Relaxed surfaces of CsY21B28Cl14 (P-3)

Miller indices refer to the conventional cell with roughly a = 8.9 Å, c = 17.0 Å. A slab's termination, or an adsorbate's site, needn't be the most stable one. Unless it was free, the lattice is the bulk crystal's, which may come from another functional.

A (31-40) slab (140 B, 70 Cl, 5 Cs and 105 Y atoms), relaxed in r2SCAN+rVV10:
320
Lattice="16.8611 0 0 0 32.3892 0 0 0 27.2721" pbc="T T F"
Cl 12.461 26.057 7.08
Cl 13.603 19.869 7.962
Cl 3.137 21.821 7.961
Y 4.985 23.677 8.223
Y 11.685 23.782 8.19
Cl 13.659 14.002 8.335
Cl 3.133 15.919 8.299
Y 8.331 23.576 8.396
Y 11.8 18.021 8.483
Cl 3.041 10.099 8.644
Y 4.948 17.808 8.565
B 6.517 25.942 8.635
Cl 13.775 8.219 8.697
Y 8.383 17.912 8.731
B 6.506 27.561 8.736
Cl 3.16 4.281 8.811
Y 11.828 12.178 8.842
B 10.241 21.727 8.829
Cl 13.695 2.331 8.888
Y 4.961 11.978 8.89
B 6.539 21.711 8.873
Y 8.391 12.072 9.036
B 6.513 20.021 9.007
B 10.235 20.031 8.965
Y 5.008 6.145 9.114
Y 11.859 6.361 9.119
Cl 3.105 30.741 9.143
B 6.529 15.858 9.244
B 10.275 15.863 9.22
Y 5.004 0.28 9.335
Y 11.838 0.513 9.345
Y 8.429 6.26 9.277
B 10.269 14.199 9.33
Cl 13.878 28.92 9.335
B 6.501 14.194 9.359
Y 8.408 0.395 9.512
B 6.538 10.04 9.5
B 10.301 10.056 9.514
Cl 13.852 23.092 9.547
B 6.534 8.342 9.592
B 10.294 8.368 9.588
Cl 2.901 24.799 9.607
Y 11.958 27.009 9.573
B 6.546 2.487 9.83
B 10.3 2.518 9.833
B 6.559 4.173 9.766
B 10.32 4.217 9.775
B 6.511 28.864 9.824
Y 4.592 26.827 9.946
Y 8.534 26.889 9.896
B 6.549 30.744 9.938
Cl 13.877 17.197 10.05
Cl 2.909 18.844 10.06
B 10.369 24.812 10.11
B 6.531 24.893 10.09
B 10.36 29.048 10.136
B 10.335 30.721 10.053
Y 4.564 20.962 10.219
Y 12.225 20.954 10.159
B 6.457 22.915 10.248
Cs 16.84 9.187 10.343
B 10.303 22.883 10.252
Cl 13.934 11.335 10.429
Cl 2.898 12.974 10.398
B 10.357 19.009 10.448
Y 12.267 15.105 10.525
B 6.491 19.003 10.464
Y 8.4 20.952 10.458
Cl 2.908 7.137 10.629
Y 4.537 15.102 10.589
B 6.431 17.074 10.6
B 10.31 17.063 10.552
Cl 13.925 5.511 10.696
B 6.489 13.148 10.796
B 10.375 13.148 10.805
Y 8.402 15.12 10.784
Cl 2.935 1.245 10.87
Y 4.6 9.244 10.868
Y 12.235 9.268 10.861
B 6.443 11.224 10.908
B 10.331 11.224 10.88
Cs 0.009 30.137 10.867
B 6.503 7.302 11.048
Y 8.418 9.267 11.043
Cl 13.945 32.061 10.952
Y 4.576 3.383 11.077
Y 12.284 3.406 11.081
B 6.455 5.363 11.146
B 10.349 5.374 11.139
B 10.393 7.305 11.069
Cl 13.924 26.121 11.245
B 6.512 1.441 11.279
B 10.405 1.449 11.313
Y 8.428 3.406 11.288
Cl 2.66 27.963 11.417
Y 4.663 29.9 11.351
Y 12.299 29.95 11.374
B 6.481 31.823 11.369
B 10.356 31.906 11.38
Y 8.385 29.885 11.484
Y 12.199 24.034 11.65
B 10.358 25.94 11.643
B 6.481 27.917 11.575
B 10.428 27.971 11.574
Y 4.645 24.026 11.74
B 6.429 25.961 11.705
Cl 2.707 22.054 11.832
Y 8.424 24.016 11.772
Cl 14.137 20.109 11.869
B 10.44 22.072 11.926
B 6.442 22.104 11.96
Y 4.62 18.13 12.136
Y 12.205 18.123 12.064
B 10.394 20.041 12.064
B 6.393 20.056 12.082
Y 8.411 18.131 12.171
Cl 14.121 14.228 12.273
Cl 2.711 16.154 12.274
B 6.441 16.199 12.331
B 10.439 16.193 12.289
Y 12.205 12.269 12.447
B 6.397 14.226 12.426
B 10.382 14.209 12.41
Cl 2.671 10.268 12.522
Y 4.623 12.264 12.47
Y 8.411 12.271 12.502
Cl 14.158 8.413 12.603
B 6.45 10.332 12.598
B 10.441 10.326 12.582
Y 4.635 6.399 12.724
Y 12.227 6.415 12.721
B 6.404 8.354 12.677
B 10.397 8.355 12.679
Cl 2.728 4.413 12.765
B 6.461 4.465 12.833
B 10.455 4.474 12.828
Y 8.426 6.41 12.753
B 6.409 2.493 12.911
B 10.399 2.486 12.918
Cl 14.141 2.544 12.859
Y 4.659 0.534 12.955
Y 8.436 0.549 12.99
Y 12.229 0.563 12.965
Cl 2.73 30.957 13.029
Cl 14.185 29.058 13.116
B 6.461 30.979 13.077
B 10.456 30.998 13.076
Y 12.232 27.054 13.219
B 6.425 29.01 13.171
B 10.414 29.004 13.172
Y 4.636 27.057 13.288
Y 8.43 27.061 13.253
Cl 14.129 23.192 13.407
Cl 2.747 25.075 13.418
B 6.462 25.087 13.398
B 10.453 25.086 13.356
B 6.419 23.172 13.522
B 10.42 23.155 13.488
Cs 0 21.178 13.636
Y 8.431 21.178 13.636
Y 12.218 21.178 13.606
Y 4.644 21.177 13.666
B 6.441 19.2 13.784
B 10.442 19.183 13.75
B 6.408 17.27 13.916
B 10.399 17.268 13.874
Cl 14.114 17.28 13.854
Cl 2.732 19.163 13.865
Y 8.431 15.294 14.019
Y 12.225 15.298 13.985
B 10.437 13.345 14.101
B 6.447 13.351 14.1
Y 4.629 15.301 14.053
B 6.405 11.357 14.196
B 10.4 11.376 14.195
Cl 14.132 11.398 14.243
Cl 2.677 13.297 14.156
Y 4.632 9.403 14.307
Y 8.426 9.417 14.282
Y 12.202 9.432 14.317
B 6.407 5.491 14.444
B 10.4 5.501 14.439
Cl 2.72 7.422 14.413
B 6.462 7.48 14.354
B 10.452 7.473 14.361
Y 8.435 3.556 14.519
Y 12.226 3.567 14.548
Cl 14.133 5.553 14.508
B 6.465 1.611 14.593
B 10.457 1.612 14.595
Y 4.634 3.551 14.551
Cl 2.704 1.553 14.669
B 6.42 32.029 14.69
B 10.412 32.023 14.674
B 10.465 28.129 14.846
Y 4.656 30.086 14.825
Y 8.45 30.084 14.77
Y 12.238 30.091 14.802
Cl 14.19 32.087 14.75
B 10.42 26.156 14.941
B 6.479 28.146 14.862
B 6.423 26.162 14.984
Cl 14.15 26.201 14.998
Cl 2.74 28.127 14.999
Y 8.45 24.224 15.102
Y 12.242 24.225 15.137
B 6.467 22.314 15.208
B 10.468 22.299 15.19
Y 4.656 24.232 15.208
B 6.421 20.283 15.347
B 10.419 20.252 15.313
Cl 14.154 20.302 15.44
Cl 2.724 22.246 15.403
Y 8.437 18.339 15.5
Y 12.216 18.329 15.532
B 6.503 16.415 15.629
B 10.432 16.394 15.567
Y 4.662 18.321 15.622
B 6.434 14.384 15.698
B 10.38 14.438 15.698
Y 8.476 12.47 15.788
B 6.505 10.449 15.892
B 10.381 10.533 15.903
Y 4.562 12.405 15.898
Y 12.198 12.455 15.921
Cl 14.201 14.392 15.855
Y 8.433 6.56 15.984
B 6.456 8.516 15.959
B 10.349 8.524 15.993
Cl 2.937 16.235 16.027
B 6.512 4.592 16.133
B 10.407 4.603 16.126
Y 8.443 0.699 16.229
B 6.469 2.661 16.203
B 10.358 2.664 16.224
Y 4.577 6.559 16.191
Y 12.285 6.583 16.195
Cl 2.916 10.294 16.32
Y 4.626 0.697 16.412
Y 12.261 0.721 16.404
Cl 13.926 8.721 16.402
Cs 16.852 12.218 16.405
B 6.53 31.131 16.392
B 10.418 31.131 16.364
Y 8.459 27.235 16.489
B 6.486 29.207 16.468
B 10.372 29.207 16.476
Cl 13.953 2.829 16.643
Cl 2.936 4.455 16.576
B 6.551 25.292 16.72
B 10.431 25.281 16.673
Y 4.594 27.25 16.747
Y 12.324 27.253 16.684
Y 8.461 21.403 16.814
B 6.504 23.346 16.824
B 10.37 23.352 16.808
Cl 2.927 31.02 16.844
Cs 0.021 0.778 16.929
Cl 13.963 29.381 16.874
B 10.404 19.44 17.024
B 6.558 19.473 17.02
B 6.501 13.307 17.136
Y 4.637 21.401 17.113
Y 12.297 21.393 17.053
B 6.526 11.635 17.22
B 6.492 17.543 17.162
B 10.33 17.462 17.182
Cl 13.952 23.511 17.212
Cl 2.985 25.158 17.222
B 10.312 11.611 17.334
Y 12.269 15.528 17.326
B 6.561 7.448 17.439
B 10.315 7.479 17.442
B 10.35 13.491 17.448
Y 8.327 15.466 17.376
B 6.541 5.749 17.497
B 10.302 5.793 17.506
B 6.567 1.598 17.684
B 10.327 1.624 17.68
Y 4.903 15.347 17.699
Cl 13.96 17.556 17.665
Cl 3.009 19.263 17.725
Y 8.453 9.571 17.76
B 6.56 32.299 17.758
B 10.323 32.315 17.772
Y 5.023 9.453 17.927
Y 11.857 9.686 17.937
Cl 2.983 13.436 17.937
B 6.592 28.156 17.943
B 10.36 28.161 17.913
Y 8.432 3.706 17.995
B 10.332 26.497 18.028
Cl 13.757 11.614 18.129
B 6.586 26.492 18.052
Y 5.002 3.605 18.153
Y 11.853 3.821 18.158
Y 8.47 30.283 18.236
B 6.626 22.324 18.308
B 10.348 22.334 18.265
Cl 3.166 7.635 18.384
B 6.62 20.628 18.443
B 10.322 20.644 18.399
Y 5.034 30.177 18.43
Y 11.9 30.377 18.382
Cl 13.702 5.685 18.461
B 10.356 14.795 18.536
Y 8.478 24.443 18.541
Cl 3.086 1.746 18.575
B 10.344 16.413 18.638
Cl 13.82 32.256 18.628
Y 11.913 24.547 18.707
Y 5.061 24.334 18.789
Y 8.53 18.779 18.876
Cl 3.202 28.353 18.937
Y 11.876 18.678 19.049
Cl 13.728 26.436 18.973
Y 5.176 18.573 19.082
Cl 13.724 20.534 19.311
Cl 3.258 22.486 19.31
Cl 4.4 16.298 20.192

A (11-20) slab (84 B, 42 Cl, 3 Cs and 63 Y atoms), relaxed in r2SCAN+rVV10 with the first 64 atoms held:
192
Lattice="15.5593 0 0 0 16.8611 0 0 0 29.2219" pbc="T T F"
Cl 2.962 2.821 12.689
Y 13.332 4.705 12.686
B 2.964 6.516 12.686
B 8.151 6.488 12.687
Y 13.336 8.431 12.686
B 8.15 10.348 12.687
B 2.963 10.372 12.687
Y 13.336 12.157 12.682
Cl 8.151 14.047 12.693
Cl 15.188 2.814 13.322
Y 10.003 4.704 13.333
B 4.817 6.489 13.328
B 15.189 6.513 13.327
Y 10.003 8.43 13.329
B 4.816 10.345 13.329
B 15.188 10.373 13.327
Y 10.007 12.156 13.329
Cl 4.818 14.04 13.326
Cl 11.858 2.821 13.971
Y 6.67 4.705 13.974
B 1.482 6.488 13.969
B 11.854 6.516 13.97
Y 6.668 8.431 13.97
B 1.482 10.348 13.969
B 11.855 10.372 13.97
Y 6.664 12.157 13.973
Cl 1.487 14.047 13.966
Cl 8.52 2.821 14.609
Y 3.337 4.705 14.608
B 8.521 6.516 14.612
B 13.706 6.488 14.612
Y 3.334 8.431 14.612
B 13.706 10.348 14.611
B 8.521 10.372 14.611
Y 3.339 12.157 14.613
Cl 13.701 14.047 14.609
Cs 0 0 15.253
Cl 5.186 2.829 15.253
Y 0 4.715 15.253
B 5.186 6.519 15.253
B 10.373 6.49 15.253
Y 0 8.431 15.253
B 10.373 10.343 15.253
B 5.186 10.371 15.253
Y 0 12.147 15.253
Cl 10.373 14.032 15.253
Cl 1.858 2.814 15.897
Y 12.22 4.704 15.893
B 1.853 6.513 15.895
B 7.039 6.489 15.896
Y 12.225 8.43 15.895
B 7.038 10.345 15.894
B 1.853 10.373 15.895
Y 12.222 12.156 15.899
Cl 7.04 14.04 15.898
Cl 14.073 2.814 16.54
Y 8.895 4.704 16.533
B 3.704 6.489 16.536
B 14.077 6.513 16.537
Y 8.891 8.43 16.536
B 3.705 10.345 16.536
B 14.077 10.373 16.537
Y 8.889 12.156 16.532
Cl 3.702 14.04 16.536
Cl 12.369 4.377 7.343
Cl 0.503 13.424 7.41
Y 5.798 4.89 8.141
Y 5.689 11.657 8.059
Cl 12.565 13.825 8.212
Y 5.764 8.368 8.256
Cl 8.015 3.083 8.388
Y 2.264 11.82 8.535
Y 2.251 5.061 8.649
B 0.385 6.629 8.6
B 0.503 10.18 8.606
Y 2.276 8.406 8.729
B 10.666 10.319 8.916
Cl 4.125 2.978 8.972
Y 14.35 11.971 8.993
B 7.218 6.559 9.103
B 7.376 10.317 9.126
B 8.802 6.45 9.184
Cl 9.051 14.09 9.162
Y 10.814 3.658 9.341
Y 14.17 5.004 9.271
B 12.219 10.343 9.25
Y 14.355 8.518 9.365
B 9.149 10.36 9.542
Cl 0.643 3.15 9.634
B 4.162 6.559 9.623
Cl 5.787 13.86 9.569
B 4.182 10.338 9.66
Y 11.03 12.512 9.896
B 10.029 5.906 10.06
Y 11.046 8.223 10.139
B 0.691 6.601 10.222
B 0.766 10.285 10.232
B 5.899 6.503 10.251
B 5.949 10.293 10.263
Cl 13.025 2.659 10.429
Cl 2.509 13.863 10.352
B 11.59 5.668 10.694
Y 7.761 12.181 10.728
Cs 7.453 16.748 10.694
Y 7.818 4.687 10.762
B 2.62 6.48 10.837
Y 7.849 8.412 10.806
B 2.644 10.297 10.834
B 12.913 10.365 10.848
B 12.988 6.629 10.963
Cl 14.741 13.836 10.992
Y 4.43 4.679 11.339
Cl 9.588 2.547 11.399
Y 4.422 8.419 11.424
B 14.807 10.304 11.435
B 9.641 10.391 11.449
Y 4.407 12.165 11.359
B 14.788 6.481 11.492
B 9.686 6.569 11.655
Cl 6.277 2.78 11.95
Y 1.086 12.142 11.95
Y 1.093 4.708 11.966
Cl 11.483 14.093 11.985
B 6.298 6.5 12.078
Y 1.105 8.43 12.073
B 6.298 10.393 12.085
B 11.481 10.36 12.095
B 11.497 6.595 12.25
B 10.728 10.27 16.981
B 0.37 6.465 17.14
B 10.749 6.503 17.127
Y 5.563 8.431 17.147
B 0.372 10.359 17.146
Cl 10.735 2.765 17.236
Y 5.568 4.722 17.249
Y 5.578 12.153 17.25
Cl 0.385 14.086 17.295
B 12.547 10.288 17.57
B 7.437 10.381 17.731
B 7.418 6.545 17.792
B 12.585 6.467 17.775
Y 2.247 8.436 17.796
Cl 12.657 14.286 17.829
Y 2.259 4.695 17.869
Y 2.236 12.183 17.887
Cl 7.471 3.005 18.172
B 9.242 10.224 18.258
B 9.323 6.486 18.374
B 4.03 6.557 18.391
Y 14.38 8.443 18.415
B 4.048 10.382 18.383
Y 14.465 4.655 18.507
B 10.62 11.209 18.546
Y 14.408 12.175 18.468
Cl 4.162 2.962 18.842
Cl 9.229 14.307 18.885
B 0.719 6.566 18.96
B 5.902 6.567 18.994
B 5.988 10.26 19.002
B 0.771 10.353 18.972
Y 11.176 8.632 19.084
B 12.192 10.949 19.164
Y 11.202 4.338 19.323
Cl 0.881 3.012 19.636
B 2.489 6.52 19.567
B 2.505 10.292 19.597
Cl 6.039 13.737 19.639
B 13.082 6.501 19.68
Y 7.872 8.341 19.86
Y 8.086 11.839 19.95
Y 11.466 13.206 19.908
Cs 7.325 0.267 20.028
B 10.01 6.499 19.984
B 13.423 10.398 20.032
Cl 13.17 2.829 20.099
B 14.855 6.54 20.093
B 15.009 10.286 20.116
Y 7.882 4.919 20.175
B 11.565 6.533 20.306
Cl 2.564 13.859 20.28
Y 4.401 8.443 20.496
B 6.16 6.646 20.631
B 6.304 10.234 20.626
Y 4.405 11.773 20.572
Y 4.405 5.02 20.668
Cl 9.59 2.905 20.913
Cl 14.167 13.673 20.911
Y 0.914 8.484 20.964
Y 0.854 11.964 21.094
Y 0.978 5.179 21.158
Cl 6.172 3.272 21.687
Cl 9.849 12.55 21.896

A (3-2-11) slab (112 B, 56 Cl, 4 Cs and 84 Y atoms), relaxed in r2SCAN+rVV10 with the first 98 atoms held:
256
Lattice="19.1048 0 0 -8.545 21.2925 0 0 0 28.1106" pbc="T T F"
Cl 5.662 14.784 11.92
B 0.608 12.963 11.996
Y 3.087 13.894 11.964
Y -2.272 20.076 12.002
B 0.199 21.018 11.973
B 14.865 3.185 12.137
Cl -4.858 19.186 12.051
B 9.673 1.429 12.244
Y 12.267 2.308 12.191
Cl 1.727 6.723 12.332
B 15.792 4.892 12.408
Y -0.833 5.83 12.374
Y 12.9 12.007 12.421
B -3.724 12.946 12.386
Cl 10.334 11.119 12.463
Y -0.199 15.529 12.605
B 2.398 16.407 12.552
B -2.792 14.649 12.657
Cl 8.373 19.944 12.745
Cs 2.112 0.848 12.812
Y 8.978 3.938 12.826
B 11.458 4.874 12.8
B 3.325 18.114 12.824
Y 5.806 19.05 12.797
Cl 6.41 3.044 12.879
Y 14.983 7.459 13.019
B -1.529 8.338 12.966
B 12.386 6.581 13.071
B -0.598 10.042 13.238
Y 1.883 10.981 13.202
Cl 4.45 11.868 13.161
Y -3.488 17.158 13.249
B -1.008 18.096 13.215
Cl -6.049 16.264 13.291
B 13.655 0.266 13.38
Y 2.516 20.68 13.433
B -0.081 19.802 13.487
Y 17.056 2.911 13.622
Cl 0.537 3.801 13.572
B 14.175 10.025 13.628
B 14.585 1.97 13.651
Cl 9.122 8.204 13.703
Y 11.697 9.094 13.66
Y -1.406 12.609 13.846
B 1.188 13.488 13.793
B -4.001 11.729 13.899
B 10.253 1.954 14.042
Y 4.599 16.13 14.038
Cl 7.164 17.019 13.983
Cl 5.201 0.13 14.127
Y 7.775 1.022 14.072
B 2.118 15.193 14.064
B 16.374 5.416 14.207
B 11.179 3.659 14.314
Y 13.776 4.538 14.26
Y 0.673 8.053 14.448
Cl 3.247 8.945 14.393
B -1.805 7.121 14.478
Cl 11.843 13.348 14.537
Y -4.696 14.237 14.482
B -2.215 15.175 14.456
B 3.904 18.638 14.621
B -1.285 16.88 14.727
Y 1.309 17.759 14.674
Cl 18.431 0.871 14.817
Cl 7.911 5.274 14.948
Y 10.497 6.164 14.899
B 12.968 7.105 14.869
B 4.832 20.343 14.892
Y 7.311 21.274 14.86
B -0.016 10.565 15.034
B 13.897 8.809 15.141
Y -2.613 9.688 15.088
Cl 5.951 14.103 15.229
B 0.911 12.272 15.305
Y 3.391 13.21 15.271
Y -1.98 19.387 15.318
B 0.5 20.326 15.283
B 15.167 2.494 15.449
Cl -4.547 18.499 15.359
Y 12.57 1.616 15.502
B 9.977 0.737 15.554
Cl 2.038 6.031 15.641
B 16.094 4.201 15.72
Y -0.53 5.137 15.694
Cs 6.336 8.228 15.708
Y 13.202 11.318 15.723
B -3.422 12.254 15.697
Cl 10.634 10.424 15.776
Y 0.102 14.839 15.915
B 2.695 15.718 15.863
B -2.495 13.961 15.968
Y 9.281 3.245 16.146
B 11.761 4.183 16.112
B 3.626 17.422 16.134
Y 6.107 18.361 16.099
Cl 8.673 19.248 16.058
Cl 6.72 2.352 16.188
Cl -3.875 19.024 7.286
Cl 17.512 2.471 7.729
Y 15.046 1.723 8.15
Cl 5.1 15.66 8.163
Cl 10.299 11.885 8.411
Y -1.853 20.339 8.409
Cl 1.018 7.839 8.483
Y -3.076 11.046 8.55
Y 2.555 14.843 8.562
Y 12.894 12.48 8.848
Y 11.996 3.176 8.888
Cl 6.369 3.723 8.906
Y -1.362 6.768 8.937
B 12.588 8.512 8.865
B 13.33 9.936 8.888
Cl 7.748 20.743 8.927
B -0.503 12.029 8.972
B 0.295 13.442 9.022
B 8.645 0.504 9.146
B 14.617 3.96 9.206
B 9.444 1.901 9.268
Y 8.879 4.502 9.279
Y -0.554 16.255 9.255
B 15.445 5.403 9.438
B -3.9 13.655 9.405
Y 5.226 19.865 9.419
Cl 4.062 12.741 9.501
B 2.111 17.16 9.585
B 11.232 5.571 9.731
Y 14.794 8.06 9.739
Cs 8.179 14.372 9.689
B -3.137 15.149 9.672
Cl -6.291 16.997 9.673
Y -3.746 17.739 9.662
B 12.059 7.232 9.799
B 2.925 18.607 9.829
B -1.923 9.157 9.899
Y 1.68 11.611 9.913
Cl 4.983 0.496 10.041
Cl 0.181 4.771 9.959
Y 10.86 0.004 10.087
Cl 8.731 8.829 10.116
B -0.96 10.752 10.061
B -1.376 18.745 10.114
B 13.404 1.066 10.2
Y 16.888 3.566 10.22
Y 11.122 9.887 10.209
B -0.324 20.561 10.338
B 13.869 10.676 10.425
Cl 6.824 17.851 10.406
B 14.287 2.669 10.466
B 0.874 14.2 10.546
Y 7.306 1.822 10.665
B -4.275 12.396 10.655
Y -1.709 13.316 10.658
Y 4.347 16.771 10.667
B 9.962 2.681 10.804
Cl 11.533 13.895 10.806
B 1.817 15.85 10.818
Y 13.447 5.288 11.029
B 16.076 6.054 10.962
Y 0.393 8.723 11.041
Cl 3.003 9.576 10.991
B 10.925 4.388 11.053
Y -5.129 14.976 11.135
B -2.049 7.849 11.218
B -2.513 15.857 11.201
Cl 7.649 5.822 11.305
Cl 18.179 1.528 11.397
B -1.574 17.554 11.449
Y 0.94 18.471 11.399
B 3.595 19.247 11.371
Y 15.57 0.65 11.493
Y 10.121 6.918 11.509
B 12.669 7.853 11.607
B 4.593 21.049 11.617
B -0.299 11.239 11.757
B 13.615 9.494 11.897
Y -2.925 10.394 11.853
B -1.245 7.652 16.208
Y 15.297 6.751 16.255
B 12.669 5.908 16.351
B -0.302 9.295 16.498
B -0.766 17.391 16.493
Y 2.23 10.244 16.583
Y -3.201 16.497 16.613
Cl -5.82 15.632 16.686
B 0.234 19.19 16.734
Y 2.889 19.966 16.7
B 5.399 20.885 16.654
Cl 4.737 11.313 16.798
B 14.886 1.286 16.906
B 14.419 9.298 16.884
Y 17.509 2.174 16.979
Y 11.989 8.422 17.063
B -3.716 11.093 17.145
Y -1.082 11.861 17.085
B 1.445 12.761 17.053
Cl 9.354 7.58 17.154
B 10.56 1.293 17.291
Cl 0.819 3.274 17.289
B 2.407 14.468 17.297
Y 14.084 3.83 17.446
Y 5.048 15.329 17.44
Y 7.994 0.392 17.477
B 16.643 4.755 17.457
B 11.504 2.942 17.563
B -1.924 14.477 17.639
B -1.501 6.468 17.685
Cl -2.976 20.544 17.69
Y -4.498 13.577 17.841
B 4.145 17.872 17.764
Y 1.266 7.25 17.909
B -1.041 16.08 17.913
B 13.331 6.395 18.049
Cl 3.686 8.324 17.966
Y 1.512 17.143 18.016
B 5.199 19.698 17.988
Cl 7.364 16.649 18.148
Y 10.706 5.518 18.192
B 14.291 7.991 18.21
Cl 12.161 12.413 18.152
B 0.317 9.91 18.304
B 0.9 19.836 18.265
Cl 18.66 0.136 18.418
B 15.513 1.997 18.432
Y -2.424 9.087 18.364
B 1.141 11.576 18.378
Y 7.585 20.675 18.413
B 1.723 21.274 18.504
Cl 8.335 4.387 18.615
B 16.269 3.488 18.697
B -3.083 11.741 18.676
Cs 10.615 15.546 18.727
Y -1.405 18.572 18.696
Y 12.936 0.897 18.846
Y 3.472 12.662 18.832
B 2.921 15.238 18.848
B -2.262 13.188 18.913
B 3.716 16.643 18.97
B 12.093 3.698 19.088
B 12.885 5.113 19.138
B -0.967 7.21 19.212
B -0.219 8.63 19.235
Y 13.743 10.375 19.157
Cl 6.024 13.405 19.187
Y 0.359 13.978 19.223
Cl -3.947 17.701 19.168
Y -0.487 4.654 19.263
Y 9.836 2.301 19.57
Y 15.458 6.1 19.553
Cl 11.331 9.359 19.607
Cl 2.036 5.336 19.687
Y 5.616 18.135 19.723
Y -2.716 15.421 19.931
Cl 7.401 1.396 20.026
Cl -5.278 14.74 20.303
Cl 7.8 19.283 20.745
